Relaxed surfaces of HgPRb2 (P63/mmc)

Miller indices refer to the conventional cell with roughly a = 6.0 Å, c = 19.0 Å. A slab's termination, or an adsorbate's site, needn't be the most stable one. Unless it was free, the lattice is the bulk crystal's, which may come from another functional.

A (0001) slab (4 Hg, 4 P and 8 Rb atoms), relaxed in r2SCAN+rVV10:
16
Lattice="5.8652 0 0 -2.9326 5.0794 0 0 0 32.3577" pbc="T T F"
Rb 2.933 1.693 7.988
P 0 3.386 9.057
Rb 0 0 9.78
Hg 2.933 1.693 11.541
Hg 0 3.386 11.495
Rb 0 0 13.332
P 0 3.386 13.938
Rb 2.933 1.693 15.089
Rb 0 3.386 17.268
P 2.933 1.693 18.42
Rb 0 0 19.025
Hg 0 3.386 20.817
Hg 2.933 1.693 20.863
Rb 0 0 22.578
P 2.933 1.693 23.301
Rb 0 3.386 24.369

A (10-10) slab (12 Hg, 12 P and 24 Rb atoms), relaxed in r2SCAN+rVV10:
48
Lattice="5.8652 0 0 0 18.6553 0 0 0 31.1381" pbc="T T F"
Rb 0 2.606 8.014
Rb 0 6.722 8.014
Rb 2.933 10.505 9.536
Rb 2.933 17.478 9.536
P 2.933 2.233 9.611
Hg 2.933 4.664 9.582
P 2.933 7.095 9.611
Hg 2.933 13.991 9.653
Hg 0 4.664 11.304
P 0 11.557 11.305
Hg 0 13.991 11.258
P 0 16.426 11.305
Rb 0 1.052 11.407
Rb 0 8.275 11.407
Rb 2.933 2.878 13.028
Rb 2.933 6.449 13.028
Rb 2.933 12.198 13.024
Rb 2.933 15.784 13.024
P 0 2.23 14.715
Hg 0 4.664 14.715
P 0 7.098 14.715
Rb 0 10.438 14.726
Hg 0 13.991 14.685
Rb 0 17.545 14.726
Rb 2.933 1.111 16.412
Rb 2.933 8.217 16.412
P 2.933 11.557 16.423
Hg 2.933 13.991 16.423
P 2.933 16.426 16.423
Hg 2.933 4.664 16.453
Rb 0 2.871 18.114
Rb 0 6.457 18.114
Rb 0 12.206 18.11
Rb 0 15.777 18.11
Rb 2.933 10.38 19.731
Rb 2.933 17.603 19.731
P 2.933 2.229 19.833
P 2.933 7.098 19.833
Hg 2.933 13.991 19.834
Hg 2.933 4.664 19.88
Hg 0 4.664 21.485
P 0 11.561 21.527
P 0 16.422 21.527
Rb 0 1.177 21.602
Rb 0 8.15 21.602
Hg 0 13.991 21.556
Rb 2.933 11.934 23.124
Rb 2.933 16.049 23.124

A (41-50) slab (40 Hg, 40 P and 80 Rb atoms), relaxed in r2SCAN+rVV10 with the first 80 atoms held:
160
Lattice="18.6553 0 0 0 26.8775 0 0 0 29.2009" pbc="T T F"
Rb 1.099 5.12 12.384
Hg 4.664 5.12 12.384
Rb 8.229 5.12 12.384
P 11.557 5.12 12.384
Hg 13.991 5.12 12.384
P 16.425 5.12 12.384
P 2.23 14.079 12.384
Hg 4.664 14.079 12.384
P 7.098 14.079 12.384
Rb 10.426 14.079 12.384
Hg 13.991 14.079 12.384
Rb 17.556 14.079 12.384
Rb 2.875 23.038 12.384
Rb 6.453 23.038 12.384
Rb 12.202 23.038 12.384
Rb 15.781 23.038 12.384
Rb 2.875 1.92 13.492
Rb 6.453 1.92 13.492
Rb 12.202 1.92 13.492
Rb 15.781 1.92 13.492
Rb 1.099 10.879 13.492
Hg 4.664 10.879 13.492
Rb 8.229 10.879 13.492
P 11.557 10.879 13.492
Hg 13.991 10.879 13.492
P 16.425 10.879 13.492
P 2.23 19.838 13.492
Hg 4.664 19.838 13.492
P 7.098 19.838 13.492
Rb 10.426 19.838 13.492
Hg 13.991 19.838 13.492
Rb 17.556 19.838 13.492
Rb 2.875 7.679 14.6
Rb 6.453 7.679 14.6
Rb 12.202 7.679 14.6
Rb 15.781 7.679 14.6
Rb 1.099 16.638 14.6
Hg 4.664 16.638 14.6
Rb 8.229 16.638 14.6
P 11.557 16.638 14.6
Hg 13.991 16.638 14.6
P 16.425 16.638 14.6
P 2.23 25.598 14.6
Hg 4.664 25.598 14.6
P 7.098 25.598 14.6
Rb 10.426 25.598 14.6
Hg 13.991 25.598 14.6
Rb 17.556 25.598 14.6
P 2.23 4.48 15.709
Hg 4.664 4.48 15.709
P 7.098 4.48 15.709
Rb 10.426 4.48 15.709
Hg 13.991 4.48 15.709
Rb 17.556 4.48 15.709
Rb 2.875 13.439 15.709
Rb 6.453 13.439 15.709
Rb 12.202 13.439 15.709
Rb 15.781 13.439 15.709
Rb 1.099 22.398 15.709
Hg 4.664 22.398 15.709
Rb 8.229 22.398 15.709
P 11.557 22.398 15.709
Hg 13.991 22.398 15.709
P 16.425 22.398 15.709
Rb 1.099 1.28 16.817
Hg 4.664 1.28 16.817
Rb 8.229 1.28 16.817
P 11.557 1.28 16.817
Hg 13.991 1.28 16.817
P 16.425 1.28 16.817
P 2.23 10.239 16.817
Hg 4.664 10.239 16.817
P 7.098 10.239 16.817
Rb 10.426 10.239 16.817
Hg 13.991 10.239 16.817
Rb 17.556 10.239 16.817
Rb 2.875 19.198 16.817
Rb 6.453 19.198 16.817
Rb 12.202 19.198 16.817
Rb 15.781 19.198 16.817
Rb 2.613 0.011 7.985
Rb 6.714 0.011 7.985
Rb 10.496 23.809 8.918
Rb 17.487 23.809 8.918
Rb 2.607 5.78 9.072
Rb 6.721 5.78 9.072
Hg 13.991 23.636 9.116
Hg 4.664 23.799 9.126
P 2.245 23.804 9.182
P 7.083 23.804 9.182
Hg 13.991 4.075 9.45
Hg 4.664 20.681 9.723
Rb 1.005 20.708 9.859
Rb 8.323 20.708 9.859
Rb 10.646 2.54 10.009
Rb 17.337 2.54 10.009
Hg 13.991 7.161 10.042
P 2.224 2.616 10.129
Hg 4.664 2.611 10.102
P 7.104 2.616 10.129
Rb 2.627 11.533 10.188
Rb 6.701 11.533 10.188
Hg 13.991 20.549 10.184
P 11.564 20.566 10.254
P 16.419 20.566 10.254
Rb 10.649 8.384 11.134
Rb 17.334 8.384 11.134
P 2.225 8.358 11.228
Hg 4.664 8.357 11.203
P 7.103 8.358 11.228
Rb 12.128 17.482 11.218
Rb 15.855 17.482 11.218
Hg 13.991 26.292 11.234
Rb 2.787 17.273 11.343
Rb 6.541 17.273 11.343
Hg 4.664 26.284 11.265
P 11.564 26.266 11.292
P 16.419 26.266 11.292
Rb 1.062 26.292 11.363
Rb 8.266 26.292 11.363
Rb 10.39 15.945 17.838
Rb 17.593 15.945 17.838
P 2.236 15.97 17.909
P 7.091 15.97 17.909
Hg 13.991 15.952 17.936
Rb 12.115 24.963 17.858
Rb 15.868 24.963 17.858
P 11.552 7.001 17.973
Hg 13.991 7.002 17.998
P 16.431 7.001 17.973
Hg 4.664 15.944 17.967
Rb 2.8 24.754 17.983
Rb 6.527 24.754 17.983
Rb 1.321 6.975 18.066
Rb 8.007 6.975 18.066
P 2.237 21.67 18.946
P 7.091 21.67 18.946
Rb 11.955 3.826 19.013
Rb 16.028 3.826 19.013
Hg 4.664 21.687 19.017
P 11.551 12.743 19.072
Hg 13.991 12.747 19.099
P 16.432 12.743 19.072
Hg 4.664 8.198 19.159
Rb 1.319 12.818 19.191
Rb 8.009 12.818 19.191
Rb 10.332 21.528 19.342
Rb 17.651 21.528 19.342
Hg 13.991 21.555 19.478
Hg 4.664 11.284 19.751
P 11.572 18.433 20.019
P 16.411 18.433 20.019
Rb 11.935 9.579 20.129
Rb 16.048 9.579 20.129
Hg 13.991 18.437 20.075
Hg 4.664 18.6 20.085
Rb 1.168 18.427 20.283
Rb 8.159 18.427 20.283
Rb 11.941 15.347 21.215
Rb 16.042 15.347 21.215

A (20-21) slab (20 Hg, 20 P and 40 Rb atoms), relaxed in r2SCAN+rVV10:
80
Lattice="5.8652 0 0 2.9326 37.6547 0 0 0 30.2233" pbc="T T F"
Rb 5.865 2.318 7.82
Rb 5.865 6.415 8.364
Rb 5.865 35.969 8.986
P 2.933 1.905 9.406
Hg 2.933 23.214 9.359
Rb 2.933 27.256 9.529
Hg 2.933 4.322 9.663
P 2.933 6.747 9.991
Rb 5.865 20.753 10.125
Rb 2.933 10.113 10.41
Hg 2.933 32.621 10.442
P 2.933 30.228 10.47
P 2.933 35.017 10.651
Rb 5.865 0.57 11.078
Hg 2.933 13.562 11.112
Rb 5.865 24.528 11.222
Hg 5.865 4.123 11.375
Rb 2.933 17.048 11.475
Rb 5.865 30.496 11.84
Rb 5.865 7.701 11.905
P 2.933 20.471 11.935
Rb 5.865 34.047 12.296
P 5.865 11.021 12.382
Hg 2.933 22.827 12.481
Hg 5.865 13.436 12.671
P 2.933 25.259 12.685
Rb 2.933 2.078 12.905
P 5.865 15.835 13.115
Rb 2.933 5.605 13.261
Rb 2.933 28.588 13.457
Rb 5.865 19.117 13.592
Hg 2.933 32.064 13.761
Rb 2.933 11.335 14.156
Rb 2.933 35.622 14.159
Hg 5.865 22.622 14.297
P 5.865 1.296 14.494
Rb 5.865 26.222 14.632
Rb 2.933 14.97 14.718
Hg 5.865 3.718 14.759
P 5.865 6.147 15.002
P 5.865 29.452 15.222
Rb 2.933 20.629 15.505
Hg 5.865 31.882 15.465
Rb 5.865 9.377 15.591
P 5.865 34.303 15.729
Hg 5.865 12.977 15.926
Rb 2.933 24.264 16.067
Rb 5.865 37.632 16.065
Hg 2.933 3.535 16.462
Rb 5.865 16.482 16.632
Rb 2.933 7.011 16.767
Rb 2.933 29.995 16.962
P 5.865 19.765 17.108
Rb 2.933 33.521 17.319
P 2.933 10.34 17.538
Hg 5.865 22.163 17.553
Hg 2.933 12.773 17.742
P 5.865 24.578 17.841
Rb 5.865 1.553 17.927
P 2.933 15.128 18.289
Rb 5.865 27.898 18.318
Rb 5.865 5.103 18.383
Rb 2.933 18.552 18.748
Hg 5.865 31.476 18.848
Rb 5.865 11.071 19.001
Hg 2.933 22.037 19.112
Rb 5.865 35.029 19.145
P 2.933 0.582 19.572
Hg 2.933 2.978 19.781
P 2.933 5.371 19.754
Rb 2.933 25.486 19.813
Rb 5.865 14.846 20.098
P 2.933 28.853 20.233
Hg 2.933 31.278 20.56
Rb 2.933 8.343 20.695
P 2.933 33.694 20.817
Hg 2.933 12.385 20.864
Rb 2.933 37.285 21.237
Rb 5.865 29.184 21.859
Rb 5.865 33.281 22.403
